Relaxed surfaces of Ba4Ti2O9 (Pmma)

Miller indices refer to the conventional cell with roughly a = 8.0 Å, b = 4.0 Å, c = 14.2 Å. A slab's termination, or an adsorbate's site, needn't be the most stable one. Unless it was free, the lattice is the bulk crystal's, which may come from another functional.

A (001) slab (8 Ba, 18 O and 4 Ti atoms), relaxed in r2SCAN+rVV10 with the first 13 atoms held:
30
Lattice="3.9421 0 0 0 7.8988 0 0 0 27.9695" pbc="T T F"
O 0 1.975 11.985
Ba 1.971 0 12.098
Ba 1.971 3.949 12.098
O 0 5.924 12.212
O 0 0.002 14.141
O 1.971 1.975 14.093
O 0 3.947 14.141
Ti 0 5.924 14.093
Ti 0 1.975 14.241
O 1.971 5.924 14.189
O 0 1.975 16.074
Ba 1.971 3.98 16.061
Ba 1.971 7.869 16.061
Ba 1.971 0.063 8.119
O 0 1.975 8.071
Ba 1.971 3.886 8.119
O 0 5.924 8.088
Ti 0 5.924 9.933
O 1.971 1.975 10.013
O 0 3.969 10.032
O 0 7.88 10.032
Ti 0 1.975 10.079
O 1.971 5.924 10.051
O 0 5.924 16.277
O 1.971 0.043 18.586
O 1.971 3.907 18.586
Ba 0 5.924 19.088
Ba 0 1.975 19.31
O 1.971 0.046 20.065
O 1.971 3.903 20.065

A (111) slab (32 Ba, 72 O and 16 Ti atoms), relaxed in r2SCAN+rVV10 with the first 51 atoms held:
120
Lattice="8.8278 0 0 1.7603 14.9038 0 0 0 30.4771" pbc="T T F"
O 8.83 9.019 12.296
Ba 7.975 2.764 12.6
O 1.767 6.716 12.641
Ba 7.061 14.02 12.605
Ba 4.441 10.882 12.762
O 3.536 4.632 13.043
Ti 1.767 8.907 13.175
O 6.181 8.857 13.163
O 4.375 13.363 13.333
O 5.301 2.546 13.441
Ba 7.948 6.617 13.525
O 1.767 10.688 13.609
O 4.453 14.775 13.717
Ti 5.301 4.327 13.875
O 0.887 4.377 13.887
O 3.532 8.602 14.007
Ba 2.627 2.353 14.288
O 5.301 6.518 14.409
Ba 7.921 10.471 14.45
Ba 1.767 14.118 14.445
O 7.065 4.215 14.754
Ti 5.301 8.346 14.854
O 9.715 8.346 14.854
O 8.834 1.912 15.102
O 7.986 12.937 15.084
Ba 2.654 6.2 15.239
O 5.301 10.487 15.375
O 7.909 14.366 15.393
O 4.42 4.053 15.623
Ti 8.834 4.053 15.623
O 7.07 8.184 15.723
Ba 6.214 1.929 16.027
Ba 5.301 13.185 16.032
O 8.834 5.881 16.069
Ba 2.681 10.047 16.19
O 1.776 3.797 16.47
O 4.42 8.022 16.59
Ti 8.834 8.073 16.602
O 2.615 12.529 16.76
O 3.54 1.711 16.868
Ba 6.187 5.782 16.952
O 8.834 9.853 17.036
O 2.692 13.94 17.144
Ti 3.54 3.492 17.302
O 7.954 3.543 17.314
O 1.771 7.767 17.434
Ba 0.866 1.518 17.715
O 3.54 5.684 17.836
Ba 6.16 9.636 17.877
Ba 8.834 13.284 17.872
O 5.305 3.38 18.181
O 3.026 4.815 7.734
O 3.237 7.798 8.838
O 8.091 5.594 8.852
Ti 3.64 5.905 8.901
Ba 0.979 3.623 8.987
Ba 7.043 0.972 9.083
O 0.518 1.117 9.125
O 3.44 11.01 9.255
Ba 6.171 11.467 9.287
O 5.28 5.482 9.592
Ti 3.604 9.355 9.813
O 7.972 9.749 9.816
O 7.552 13.674 9.894
O 6.171 14.179 9.937
Ba 9.514 7.425 9.968
O 7.028 3.309 10.063
Ti 7.097 5.168 10.229
O 2.635 5.375 10.363
O 4.423 0.621 10.458
O 5.264 9.375 10.522
Ba 4.425 3.224 10.922
Ba 1.633 0.215 11.008
O 7.088 7.311 10.998
Ba 9.605 11.356 11.018
O 8.835 5.048 11.342
O 2.563 9.236 11.322
Ti 7.127 9.115 11.353
O 1.825 2.93 11.636
Ba 4.488 6.943 11.917
O 6.955 11.298 11.862
O 9.912 13.716 11.88
O 7.876 0.237 12.093
Ti 1.693 4.861 12.182
O 6.133 4.871 12.244
O 8.005 7.521 18.27
Ti 3.571 7.589 18.269
O 6.332 12.156 18.303
Ba 0.806 5.421 18.549
O 6.059 13.575 18.571
O 7.138 1.234 18.674
O 3.483 9.435 18.815
Ti 6.95 3.11 19.111
O 5.312 7.349 19.142
O 2.675 3.235 19.157
O 7.117 5.069 19.533
Ba 3.611 12.219 19.476
Ba 9.692 9.255 19.591
O 9.755 11.771 19.83
Ba 4.408 0.923 19.865
O 8.832 2.987 20.11
O 2.676 7.057 20.086
Ti 7.021 7.267 20.134
O 10.068 13.159 20.188
Ba 4.516 5.019 20.269
O 7.119 9.039 20.417
Ti 1.701 3.023 20.702
O 6.195 2.839 20.791
O 8.845 6.833 20.983
Ba 7.154 12.056 21.132
Ba 7.839 0.508 21.224
O 2.046 1.424 21.271
O 4.861 11.272 21.262
O 7.462 14.456 21.359
Ba 4.486 8.883 21.515
Ti 1.738 6.57 21.572
O 6.148 6.624 21.622
O 1.867 4.637 21.72
Ba 7.665 4.658 22.017
O 2.337 7.646 22.756

A (311) slab (40 Ba, 90 O and 20 Ti atoms), relaxed in r2SCAN+rVV10 with the first 63 atoms held:
150
Lattice="14.2215 0 0 3.2781 14.6449 0 0 0 28.3031" pbc="T T F"
O 4.375 3.089 11.9
Ba 1.639 7.322 11.987
O 7.135 0.717 12.131
O 13.125 11.555 12.073
Ti 4.375 5.269 12.23
O 11.486 5.269 12.23
O 8.748 9.343 12.29
Ba 7.094 3.244 12.452
O 4.375 7.129 12.511
Ba 13.125 14.301 12.488
Ba 15.844 11.245 12.554
O 14.22 5.139 12.762
O 11.486 9.308 12.84
Ti 4.375 9.359 12.848
O 9.847 3.146 13.016
O 15.885 13.753 12.995
O 12.558 0.564 13.143
Ba 7.111 7.159 13.069
O 4.375 11.171 13.122
O 2.736 5.01 13.298
Ti 9.847 4.959 13.29
O 14.223 9.178 13.377
Ba 12.599 3.073 13.584
O 9.847 7.189 13.627
Ba 1.097 0.017 13.65
Ba 7.128 11.073 13.686
O 5.473 4.975 13.848
O 2.736 9.049 13.908
Ti 9.847 9.049 13.908
O 7.087 13.6 14.007
O 1.097 2.762 14.065
Ba 12.582 6.995 14.152
O 9.847 11.228 14.238
O 3.857 0.39 14.296
O 8.208 4.942 14.395
Ti 15.318 4.941 14.395
O 5.47 9.015 14.455
Ba 3.816 2.917 14.617
O 15.318 6.801 14.676
Ba 12.566 10.917 14.719
Ba 9.847 13.973 14.653
O 10.942 4.812 14.927
O 8.208 8.98 15.005
Ti 15.318 9.032 15.013
O 6.568 2.819 15.181
Ba 3.833 6.831 15.234
O 12.606 13.426 15.16
O 9.28 0.237 15.308
O 15.318 10.844 15.287
Ti 6.568 4.631 15.455
O 13.679 4.683 15.463
O 10.945 8.851 15.541
Ba 9.321 2.746 15.749
O 6.568 6.862 15.792
Ba 15.318 14.335 15.815
Ba 3.849 10.746 15.851
O 2.195 4.648 16.013
Ti 6.568 8.722 16.073
O 13.679 8.721 16.073
O 12.04 2.435 16.23
O 3.809 13.273 16.172
Ba 9.304 6.668 16.316
O 6.568 10.901 16.403
O 2.836 6.692 8.16
O 6.516 5.532 8.552
O 3.661 9.864 8.614
O 2.329 3.762 8.705
Ba 4.898 3.512 9.114
Ti 2.068 5.463 9.112
O 9.416 5.509 9.216
O 5.419 1.062 9.396
Ba 4.95 7.443 9.409
Ba 7.71 0.798 9.457
Ba 13.584 11.63 9.501
Ti 2.34 10.067 9.738
Ti 7.73 5.193 9.811
O 7.77 3.333 9.87
O 7.788 8.074 9.874
O 13.695 14.113 9.892
O 16.386 11.886 9.95
O 14.646 5.722 10.06
O 10.558 0.886 10.245
O 11.956 9.806 10.245
Ba 5.064 11.632 10.196
Ba 10.452 3.47 10.34
O 7.717 11.233 10.329
O 14.796 9.573 10.407
Ba 13.117 0.012 10.471
O 3.225 5.505 10.617
Ba 10.325 7.404 10.741
O 13.052 3.591 10.805
Ti 7.594 9.517 10.848
O 4.777 13.959 11.085
O 1.418 0.772 11.162
Ti 13.25 5.336 11.246
O 6.001 5.357 11.156
O 3.245 9.508 11.23
Ba 4.343 0.41 11.423
Ba 1.662 3.276 11.359
O 13.001 7.43 11.424
Ti 13.021 9.282 11.635
O 5.925 9.418 11.605
Ba 10.395 11.413 11.585
O 8.733 5.376 11.735
O 10.408 13.932 11.794
O 0.522 0.063 16.498
O 2.228 8.62 16.589
O 4.963 4.609 16.654
Ti 12.035 4.639 16.656
Ba 14.674 2.595 16.789
O 12.035 6.496 16.89
Ba 9.364 10.616 16.863
Ba 6.641 13.693 16.922
O 7.629 4.556 17.037
O 4.909 8.603 17.094
O 9.512 13.1 17.113
O 9.506 14.558 17.209
Ti 12.095 8.748 17.304
Ti 3.335 4.26 17.431
O 12.099 10.607 17.412
O 3.235 2.466 17.627
O 10.392 4.446 17.597
Ba 14.831 6.585 17.602
O 7.612 8.587 17.734
Ba 12.089 13.741 17.793
Ba 6.125 2.328 17.963
O 14.683 12.993 18.037
O 13.077 4.259 18.192
Ba 14.692 10.363 18.175
O 8.783 2.261 18.33
O 10.387 8.466 18.313
O 14.736 14.42 18.391
Ti 3.345 8.826 18.461
O 3.252 10.668 18.472
O 3.124 5.472 18.655
Ba 5.886 6.289 18.724
O 13.076 8.253 18.711
Ba 3.249 13.196 18.831
Ba 11.334 2.288 18.932
Ti 8.673 4.118 18.933
O 5.582 12.918 18.935
Ti 8.758 8.156 19.123
O 8.704 6.319 19.193
O 16.009 8.336 19.16
Ba 6.132 10.445 19.224
Ba 11.461 6.144 19.523
O 7.005 4.047 19.599
O 4.602 8.403 19.678
O 9.996 4.022 20.173
O 8.22 9.243 20.351

A (310) slab (40 Ba, 90 O and 20 Ti atoms), relaxed in r2SCAN+rVV10 with the first 53 atoms held:
150
Lattice="14.2215 0 0 0 14.4804 0 0 0 26.8193" pbc="T T F"
Ba 4.375 0.266 11.768
O 4.375 3.042 11.768
Ti 4.375 5.246 11.768
O 11.486 5.246 11.768
O 4.375 7.127 11.768
O 11.486 9.331 11.768
Ti 4.375 9.383 11.768
O 4.375 11.215 11.768
Ba 7.094 3.277 12.29
O -0.001 5.197 12.313
Ba 7.111 7.24 12.315
O 0.001 9.283 12.317
Ba 7.128 11.203 12.34
O 7.087 13.749 12.279
O 7.135 0.731 12.351
O 9.847 3.265 12.862
O 2.736 5.15 12.862
Ti 9.847 5.098 12.862
O 9.847 7.353 12.862
O 2.736 9.234 12.862
Ti 9.847 9.235 12.862
O 9.847 11.439 12.862
Ba 9.847 14.215 12.862
O 12.558 0.731 13.374
Ba 12.599 3.277 13.435
O 5.473 5.197 13.412
Ba 12.582 7.24 13.41
O 5.47 9.283 13.408
Ba 12.566 11.203 13.385
O 12.606 13.749 13.446
Ba 1.097 0.266 13.957
O 1.097 3.042 13.957
Ti 1.097 5.246 13.957
O 8.208 5.246 13.957
O 1.097 7.127 13.957
O 8.208 9.331 13.957
Ti 1.097 9.383 13.957
O 1.097 11.215 13.957
O 3.857 0.731 14.54
Ba 3.816 3.277 14.479
O 10.942 5.197 14.502
Ba 3.833 7.24 14.504
O 10.945 9.283 14.506
Ba 3.849 11.203 14.529
O 3.809 13.749 14.468
O 6.568 3.265 15.052
Ti 6.568 5.098 15.052
O 13.679 5.15 15.052
O 6.568 7.353 15.052
Ti 6.568 9.235 15.052
O 13.679 9.234 15.052
O 6.568 11.439 15.052
Ba 6.568 14.215 15.052
O 2.331 10.415 7.611
O 2.429 3.665 7.972
O 2.199 7.124 7.983
O 6.35 5.102 8.096
Ba 13.353 7.155 8.084
Ba 13.91 11.34 8.072
Ba 2.162 0.423 8.598
O 9.206 5.12 8.556
Ti 2.1 5.264 8.641
Ti 2.163 8.97 8.591
O 9.176 9.34 8.556
O 0.181 13.651 8.649
Ba 4.94 3.256 9.028
Ba 5.106 7.112 9.048
O 12.201 9.348 8.97
O 12.093 5.312 9.09
Ba 4.902 11.294 9.112
O 4.928 0.722 9.226
O 4.61 13.773 9.262
Ti 7.653 4.97 9.351
O 0.592 9.211 9.404
O 0.547 5.288 9.516
O 7.352 11.164 9.511
O 7.534 7.37 9.566
Ti 7.804 9.276 9.628
O 7.611 3.032 9.668
Ba 7.691 0.285 9.76
Ba 10.392 3.31 9.944
O 3.273 5.26 10.028
Ba 10.24 7.126 9.952
O 3.279 9.216 10.002
Ba 10.354 11.163 10.014
O 10.229 13.727 10.221
O 10.279 0.712 10.359
Ti 13.015 5.027 10.629
O 13.151 7.369 10.61
O 5.835 9.232 10.564
Ti 12.992 9.262 10.637
O 13.201 11.328 10.593
O 13.089 3.212 10.71
O 5.92 5.157 10.721
Ba 13.041 14.304 10.663
O 1.62 0.771 11.205
O 8.731 9.346 11.243
Ba 1.571 3.286 11.334
O 8.744 5.223 11.257
Ba 1.55 11.267 11.337
Ba 1.55 7.24 11.369
O 1.782 13.81 11.393
O 9.16 0.673 15.347
Ba 9.429 3.211 15.518
Ba 9.403 7.259 15.482
Ba 9.4 11.195 15.521
O 2.219 5.119 15.56
O 2.205 9.268 15.562
O 9.295 13.718 15.603
O 4.998 9.315 16.08
O 12.065 11.26 16.066
Ba 12.079 0.249 16.19
O 11.992 2.924 16.174
O 5.088 5.257 16.243
Ti 12.142 5.359 16.225
O 12.095 7.171 16.155
Ti 12.14 9.406 16.301
O 0.712 13.774 16.427
O 0.777 0.752 16.566
Ba 0.539 3.305 16.749
O 7.661 5.263 16.796
O 7.652 9.242 16.777
Ba 0.512 11.206 16.853
O 3.353 11.455 17.129
Ba 3.268 14.203 17.076
Ti 3.148 5.201 17.165
Ba 0.529 7.307 17.223
O 10.359 9.245 17.211
O 3.655 3.323 17.297
O 10.361 5.186 17.272
O 3.379 7.087 17.268
Ti 3.292 9.539 17.423
O 6.378 0.708 17.553
O 6.023 13.767 17.598
Ba 6.123 3.2 17.741
O 13.027 4.959 17.736
O 13.156 9.336 17.716
Ba 5.868 7.364 17.786
Ba 6.043 11.224 17.797
O 10.69 0.86 18.198
Ti 8.839 5.54 18.174
Ti 8.876 9.199 18.17
O 1.822 5.064 18.297
O 1.754 9.387 18.257
Ba 8.79 14.009 18.281
O 8.546 7.352 18.718
O 4.584 9.385 18.69
Ba 11.287 3.203 18.756
O 8.51 10.809 18.819
O 8.614 4.112 19.161

A (211) slab (32 Ba, 72 O and 16 Ti atoms), relaxed in r2SCAN+rVV10 with the first 38 atoms held:
120
Lattice="11.1602 0 0 2.7849 14.7467 0 0 0 26.6582" pbc="T T F"
Ti 1.387 5.797 11.554
Ti 6.967 5.943 11.582
O 6.967 7.79 11.938
Ba 4.177 7.901 11.959
Ba 9.757 7.901 11.959
O 12.548 8.012 11.981
Ti 12.548 9.86 12.337
Ti 6.967 10.005 12.365
Ba 4.156 11.797 12.688
O 6.967 11.805 12.711
Ba 9.779 11.788 12.73
O 12.548 12.024 12.754
O 2.783 5.632 12.941
O 5.575 5.585 12.934
O 8.367 5.631 12.944
O 11.155 5.679 12.952
O 4.208 14.287 13.221
O 9.727 14.299 13.161
Ba 9.763 0.003 13.279
Ba 4.183 0.525 13.379
O 1.362 0.987 13.437
O 7.003 0.976 13.497
O 2.787 9.643 13.717
O 5.575 9.595 13.706
O 8.363 9.643 13.714
O 11.155 9.69 13.725
O 4.183 3.251 13.905
Ba 6.951 3.486 13.928
O 9.763 3.47 13.947
Ba 1.414 3.478 13.97
Ti 9.763 5.27 14.294
Ti 4.183 5.415 14.322
O 4.183 7.262 14.677
Ba 1.392 7.373 14.699
Ba 6.973 7.373 14.699
O 9.763 7.485 14.72
Ti 9.763 9.332 15.076
Ti 4.183 9.477 15.104
O 4.145 5.247 7.828
Ba 9.785 1.692 8.039
O 9.855 7.59 8.037
O 9.82 4.429 8.245
Ba 1.545 4.281 8.413
O 2.761 10.737 8.384
O 5.597 10.724 8.38
Ba 6.832 4.294 8.481
O 8.393 10.76 8.454
O 11.1 10.781 8.456
O 0.959 1.97 8.574
O 7.472 1.974 8.57
O 4.157 8.318 8.929
Ti 9.789 6.135 8.96
Ba 7.048 8.669 9.015
Ba 12.442 8.682 8.977
Ti 4.162 6.527 9.066
Ti 4.179 10.647 9.454
Ti 9.744 10.934 9.607
Ba 6.881 12.428 9.805
Ba 12.624 12.367 9.905
O 2.732 6.146 10.149
O 5.595 6.141 10.125
O 8.317 6.199 10.068
O 11.211 6.206 10.138
O 4.2 12.448 10.125
O 9.722 12.672 10.182
O 9.796 0.087 10.387
Ba 1.462 0.626 10.576
Ba 6.889 0.644 10.569
O 4.161 0.048 10.75
O 9.792 1.447 10.893
O 4.162 1.493 10.908
O 2.758 10.148 11.02
O 5.61 10.073 11.001
O 8.396 10.095 10.986
O 11.117 10.16 10.997
O 6.967 4.018 11.129
O 1.385 4.024 11.164
Ba 4.227 3.921 11.348
Ba 9.693 3.878 11.285
Ba 12.503 11.354 15.31
Ba 7.037 11.396 15.373
O 4.185 11.25 15.494
O 9.763 11.257 15.529
O 2.812 5.126 15.638
O 5.613 5.115 15.661
O 8.334 5.18 15.672
O 11.12 5.202 15.657
O 6.938 13.828 15.765
O 12.568 13.782 15.75
O 9.784 0.479 15.908
Ba 4.107 14.649 16.082
Ba 9.842 14.63 16.089
O 4.149 0.441 16.271
O 7.009 2.603 16.476
O 1.37 2.827 16.533
O 2.838 9.128 16.509
O 5.519 9.069 16.52
O 11.135 9.133 16.533
O 8.413 9.076 16.59
Ba 4.106 2.908 16.753
Ba 9.849 2.846 16.853
Ti 6.986 4.34 17.052
Ti 1.391 4.627 17.204
Ba 9.682 6.606 17.644
Ti 12.568 8.747 17.592
Ba 4.288 6.593 17.681
O 1.413 6.957 17.729
Ti 6.941 9.139 17.698
O 4.61 13.305 18.084
O 9.258 13.301 18.088
O 5.63 4.493 18.202
O 8.337 4.515 18.204
Ba 4.025 10.993 18.245
Ba 9.898 10.981 18.177
O 2.809 4.538 18.274
O 11.133 4.551 18.278
O 6.91 10.846 18.413
O 6.875 7.685 18.622
Ba 6.945 13.582 18.62
O 12.585 10.028 18.83

A (210) slab (32 Ba, 72 O and 16 Ti atoms), relaxed in r2SCAN+rVV10 with the first 52 atoms held:
120
Lattice="11.1602 0 0 0 14.4804 0 0 0 26.9637" pbc="T T F"
Ba 4.183 0.266 12.087
O 1.362 0.731 12.056
O 7.003 0.731 12.117
O 4.183 3.042 12.087
Ba 1.414 3.277 12.108
Ba 6.951 3.277 12.066
O 9.763 3.265 12.087
Ti 9.763 5.098 12.087
Ti 4.183 5.246 12.087
O 4.183 7.127 12.087
Ba 1.392 7.24 12.087
Ba 6.973 7.24 12.087
O 9.763 7.353 12.087
Ti 9.763 9.235 12.087
Ti 4.183 9.383 12.087
Ba 1.371 11.203 12.066
O 4.183 11.215 12.087
Ba 6.994 11.203 12.108
O 9.763 11.439 12.087
O 1.423 13.749 12.117
O 6.942 13.749 12.056
Ba 9.763 14.215 12.087
O 2.79 5.15 13.482
O 5.582 5.197 13.484
O 8.37 5.246 13.482
O 11.158 5.197 13.48
O 2.79 9.234 13.482
O 0.002 9.283 13.484
O 5.578 9.283 13.48
O 8.37 9.331 13.482
O 9.737 0.731 14.846
O 4.157 13.749 14.846
Ba 1.398 0.266 14.877
O 4.218 0.731 14.907
O 1.398 3.042 14.877
Ba 4.166 3.277 14.856
O 6.978 3.265 14.877
Ba 9.789 3.277 14.898
Ti 6.978 5.098 14.877
Ti 1.398 5.246 14.877
O 1.398 7.127 14.877
Ba 4.188 7.24 14.877
Ba 9.768 7.24 14.877
O 6.978 7.353 14.877
Ti 6.978 9.235 14.877
Ti 1.398 9.383 14.877
O 1.398 11.215 14.877
Ba 4.209 11.203 14.898
Ba 9.746 11.203 14.856
O 6.978 11.439 14.877
O 9.798 13.749 14.907
Ba 6.978 14.215 14.877
O 7.732 4.893 7.914
O 0.975 5.482 7.934
O 8.656 9.213 8.116
O 1.519 8.454 8.152
Ba 10.215 7.184 8.682
O 6.72 7.395 9.009
Ba 9.341 3.193 9.133
O 6.867 11.092 9.108
O 1.4 11.432 9.138
Ti 7.284 9.284 9.241
O 1.389 2.839 9.304
Ba 4.442 3.109 9.335
Ti 7.077 5.616 9.334
Ba 4.011 7.308 9.286
Ba 9.677 11.328 9.256
O 4.089 0.699 9.446
Ti 1.317 4.663 9.405
Ti 1.381 9.629 9.417
Ba 4.322 11.32 9.406
O 9.775 13.776 9.447
Ba 1.353 0.125 9.453
Ba 6.977 0.093 9.493
O 6.911 2.468 9.529
O 9.802 0.749 9.577
O 4.136 13.737 9.596
O 2.82 5.223 10.43
O 5.529 5.204 10.394
O 11.107 5.213 10.527
O 5.402 9.212 10.55
O 11.055 9.259 10.45
O 8.402 5.344 10.565
O 2.756 9.251 10.582
O 8.307 9.319 10.748
O 2.776 9.255 16.13
O 5.608 9.327 16.142
O 0.055 5.144 16.161
O 2.828 5.174 16.155
O 5.704 5.237 16.249
O 8.452 5.271 16.153
O 0.023 9.226 16.296
O 8.356 9.291 16.307
O 6.942 0.648 17.316
O 1.298 13.765 17.307
O 1.381 0.751 17.428
O 4.179 11.9 17.437
O 7.17 13.685 17.402
O 9.661 2.852 17.53
Ti 9.782 9.57 17.469
Ba 4.139 14.314 17.529
Ba 9.774 0.062 17.559
Ba 6.813 3.117 17.642
O 4.254 3.288 17.578
Ti 3.967 5.146 17.608
O 4.338 7.112 17.625
Ba 6.718 11.219 17.745
Ba 1.355 3.297 17.84
Ba 1.687 11.231 17.76
O 9.825 11.358 17.788
Ti 9.55 4.687 17.856
Ba 7.092 7.2 17.888
Ti 4.198 8.95 17.859
Ba 1.184 7.143 18.187
O 9.742 8.291 18.634
O 8.062 4.951 18.808
O 2.734 9.223 18.834
O 5.643 9.246 18.841
O 10.932 5.089 18.851
O 2.818 5.209 18.9

A (110) slab (24 Ba, 54 O and 12 Ti atoms), relaxed in r2SCAN+rVV10 with the first 37 atoms held:
90
Lattice="8.8278 0 0 0 14.4804 0 0 0 26.4203" pbc="T T F"
O 7.909 0.731 11.427
O 3.536 5.197 11.448
Ba 7.948 7.24 11.447
O 3.532 9.283 11.445
Ba 7.921 11.203 11.433
Ba 7.975 3.277 11.46
O 7.986 13.749 11.466
O 5.301 3.265 12.328
O 0.887 5.15 12.328
Ti 5.301 5.098 12.328
O 5.301 7.353 12.328
O 0.887 9.234 12.328
Ti 5.301 9.235 12.328
O 5.301 11.439 12.328
Ba 5.301 14.215 12.328
O 2.692 0.731 13.229
Ba 2.627 3.277 13.197
O 7.065 5.197 13.209
Ba 2.654 7.24 13.21
O 7.07 9.283 13.211
Ba 2.681 11.203 13.224
O 2.615 13.749 13.191
Ba 0.007 0.266 14.092
O 0.007 3.042 14.092
Ti 0.007 5.246 14.092
O 4.42 5.246 14.092
O 0.007 7.127 14.092
O 4.42 9.331 14.092
Ti 0.007 9.383 14.092
O 0.007 11.215 14.092
O 6.149 0.731 14.954
Ba 6.214 3.277 14.987
O 1.776 5.197 14.975
Ba 6.187 7.24 14.974
O 1.771 9.283 14.973
Ba 6.16 11.203 14.96
O 6.226 13.749 14.993
O 5.513 9.367 7.873
Ba 0.702 3.203 7.991
O 6.858 4.064 7.962
O 0.306 0.872 8.589
O 6.968 7.259 8.633
O 2.706 5.007 8.839
O 2.66 9.313 8.892
Ti 6.971 9.461 8.877
O 7.031 11.319 8.916
Ba 7.121 14.048 8.892
Ti 7.187 5.488 8.962
Ba 4.246 7.399 9.319
Ba 4.257 11.194 9.505
Ba 4.44 3.301 9.629
O 0.007 5.114 9.649
O 8.762 9.223 9.691
O 4.444 13.781 9.85
O 4.67 0.737 9.875
Ti 1.874 5.295 10.438
Ti 1.672 9.395 10.366
Ba 1.804 0.271 10.498
O 1.804 3.027 10.508
O 6.141 5.206 10.481
O 1.795 7.133 10.549
O 6.151 9.296 10.55
O 1.748 11.241 10.639
O 3.563 3.282 15.867
O 7.957 5.163 15.894
O 3.589 7.37 15.93
O 3.507 11.335 15.949
Ba 3.498 14.443 15.866
Ti 3.531 5.1 15.986
O 8.035 9.195 16.003
Ti 3.398 9.268 15.96
O 0.919 0.754 16.529
O 0.796 13.779 16.49
Ba 0.926 11.283 16.703
O 5.274 9.335 16.849
Ba 1.069 3.262 16.878
O 5.389 5.388 16.956
Ba 0.83 7.094 16.955
Ba 7.06 0.177 17.488
O 7.232 2.889 17.461
Ti 7.089 4.704 17.507
Ti 6.96 9.492 17.523
O 2.676 5.36 17.568
O 2.617 9.314 17.65
O 4.793 13.831 17.845
O 7.13 11.274 17.883
Ba 4.424 7.254 18.442
Ba 4.477 11.563 18.362
O 8.218 5.4 18.593
O 6.966 8.268 18.746

A (311) slab (40 Ba, 90 O and 20 Ti atoms), relaxed in r2SCAN+rVV10 with the first 62 atoms held:
150
Lattice="14.2215 0 0 3.2781 14.6449 0 0 0 28.2428" pbc="T T F"
O 4.375 3.089 11.9
Ba 1.639 7.322 11.987
O 7.135 0.717 12.131
O 13.125 11.555 12.073
Ti 4.375 5.269 12.23
O 11.486 5.269 12.23
O 8.748 9.343 12.29
Ba 7.094 3.244 12.452
O 4.375 7.129 12.511
Ba 13.125 14.301 12.488
Ba 15.844 11.245 12.554
O 14.22 5.139 12.762
O 11.486 9.308 12.84
Ti 4.375 9.359 12.848
O 9.847 3.146 13.016
O 15.885 13.753 12.995
O 12.558 0.564 13.143
Ba 7.111 7.159 13.069
O 4.375 11.171 13.122
O 2.736 5.01 13.298
Ti 9.847 4.959 13.29
O 14.223 9.178 13.377
Ba 12.599 3.073 13.584
O 9.847 7.189 13.627
Ba 1.097 0.017 13.65
Ba 7.128 11.073 13.686
O 5.473 4.975 13.848
O 2.736 9.049 13.908
Ti 9.847 9.049 13.908
O 7.087 13.6 14.007
O 1.097 2.762 14.065
Ba 12.582 6.995 14.152
O 9.847 11.228 14.238
O 3.857 0.39 14.296
O 8.208 4.942 14.395
Ti 15.318 4.941 14.395
O 5.47 9.015 14.455
Ba 3.816 2.917 14.617
O 15.318 6.801 14.676
Ba 12.566 10.917 14.719
Ba 9.847 13.973 14.653
O 10.942 4.812 14.927
O 8.208 8.98 15.005
Ti 15.318 9.032 15.013
O 6.568 2.819 15.181
Ba 3.833 6.831 15.234
O 12.606 13.426 15.16
O 9.28 0.237 15.308
O 15.318 10.844 15.287
Ti 6.568 4.631 15.455
O 13.679 4.683 15.463
O 10.945 8.851 15.541
Ba 9.321 2.746 15.749
O 6.568 6.862 15.792
Ba 15.318 14.335 15.815
Ba 3.849 10.746 15.851
O 2.195 4.648 16.013
Ti 6.568 8.722 16.073
O 13.679 8.721 16.073
O 12.04 2.435 16.23
O 3.809 13.273 16.172
Ba 9.304 6.668 16.316
O 3.798 5.931 8.04
O 7.199 5.433 8.544
O 3.775 10.03 8.692
O 2.332 3.849 8.814
Ba 5.081 3.91 8.973
Ti 2.342 5.605 9.035
O 2.216 7.842 9.323
Ba 4.912 7.746 9.386
Ba 7.925 0.618 9.536
Ba 13.76 11.632 9.452
O 9.1 9.779 9.643
Ti 2.337 9.6 9.668
O 7.727 2.793 9.907
O 13.665 14.136 9.887
O 16.243 11.976 10.002
O 14.747 5.64 10.082
O 10.5 0.916 10.225
Ti 7.532 5.845 10.18
O 12.081 9.797 10.218
O 7.551 7.656 10.318
Ba 10.372 3.462 10.387
Ba 4.847 11.599 10.396
Ba 16.406 14.493 10.432
O 14.759 9.659 10.621
O 12.949 3.648 10.738
O 3.309 5.49 10.655
Ba 10.443 7.708 10.8
Ti 7.77 9.722 10.758
O 7.483 11.542 11.019
O 6.002 5.337 11.075
O 4.923 14.015 11.123
O 1.576 0.827 11.212
Ti 13.309 5.386 11.186
Ba 1.643 3.344 11.272
O 3.23 9.492 11.274
O 13.021 7.415 11.406
O 8.869 5.334 11.464
Ba 10.429 11.373 11.472
Ti 13.14 9.341 11.607
O 5.892 9.38 11.634
Ba 4.242 0.236 11.664
O 10.252 13.938 11.773
O 0.465 0.079 16.397
O 6.574 10.717 16.467
Ti 12.001 4.569 16.648
O 4.916 4.577 16.687
O 2.111 8.578 16.694
Ba 14.723 2.608 16.839
Ba 9.391 10.6 16.846
O 12.003 6.469 16.914
Ba 6.65 13.52 16.944
O 7.596 4.547 17.028
O 4.9 8.567 17.128
O 9.489 13.126 17.127
O 9.386 14.591 17.185
Ti 12.108 8.74 17.32
Ba 14.651 6.551 17.371
O 12.103 10.576 17.421
Ti 3.284 4.656 17.499
O 10.385 4.384 17.594
O 7.619 8.499 17.787
Ba 12.06 13.91 17.803
Ba 6.053 2.395 18.019
Ba 14.712 10.394 18.005
O 14.66 12.985 18.037
O 3.006 3.1 18.227
O 13.085 4.242 18.184
O 3.1 6.36 18.199
O 8.771 2.167 18.321
Ti 3.503 8.481 18.305
O 10.434 8.468 18.372
O 14.79 14.4 18.417
O 3.153 10.32 18.548
Ba 6.09 6.237 18.724
O 13.213 8.279 18.691
Ba 3.166 13.092 18.818
Ba 11.391 2.262 18.952
Ti 8.717 4.021 18.965
O 5.406 14.109 19.025
O 5.631 12.65 19.106
O 8.775 6.278 19.206
Ti 8.803 8.111 19.153
Ba 6.079 10.195 19.346
Ba 11.473 6.062 19.516
O 7.045 4.002 19.633
O 4.493 8.186 19.728
O 10.021 3.929 20.195
O 8.162 9.105 20.419
